Relaxed structures: RaI4

In RaI4, a fraction x of the I atoms was replaced by Br. Every composition used one cell of 10 atoms with 8 of these sites, and the atoms and the lattice relaxed.

RaI3Br (P1), relaxed in PBEsol (VASP):
10
Lattice="5.969 0.0662 -0.2537 -0.3756 8.2051 0.0614 -1.2118 -3.2712 8.6964" pbc="T T T"
I 5.181 1.7 -0.053
I 2.955 2.681 1.463
I 3.582 6.612 2.509
Ra 0.984 0.032 2.993
I 0.828 3.654 3.237
I 3.457 1.238 5.464
Ra 3.424 4.914 5.568
Br 0.811 -1.802 5.731
I 1.358 2.366 7.138
Br -0.673 3.605 8.471

RaI2Br2 (P1), relaxed in PBEsol (VASP):
10
Lattice="5.4979 0.1203 0.0822 -0.2675 8.8018 0.3733 -0.6954 -3.1733 7.8135" pbc="T T T"
Br 0.097 6.827 0.374
Br 3.229 2.799 1.425
I 3.405 7.6 2.765
I 0.935 4.244 3.091
Ra 0.882 0.763 3.241
Br 3.543 1.721 5.101
Ra 3.64 5.095 5.296
Br 1.066 -1.823 5.523
I 1.381 2.651 6.835
I 4.497 -1.134 7.693

Ra2IBr7 (P1), relaxed in PBEsol (VASP):
10
Lattice="5.4444 0.1805 0.0107 -0.1687 8.2514 0.0831 -0.8232 -3.2547 7.7511" pbc="T T T"
Br 0.317 6.399 0.142
I 3.019 2.85 1.309
Br 3.503 6.953 2.392
Ra 0.867 0.384 2.94
Br 0.932 3.755 2.982
Br 3.427 1.444 4.94
Ra 3.59 4.774 4.943
Br 1.016 -1.798 5.391
Br 1.38 2.424 6.507
Br 4.212 -1.299 7.679

RaBr4 (P-1), relaxed in PBEsol (VASP):
{"group": "P-1", "cell": {"a": 5.347, "b": 8.096, "c": 8.457, "alpha": 111.57, "beta": 90.21, "gamma": 93.91}, "sites": [["Br", "2i", 0.0677, 0.0272, 0.7869], ["Br", "2i", 0.254, 0.3688, 0.5943], ["Br", "2i", 0.2869, 0.7022, 0.0438], ["Br", "2i", 0.3866, 0.8459, 0.6188], ["Ra", "2i", 0.2231, 0.381, 0.2087]]}
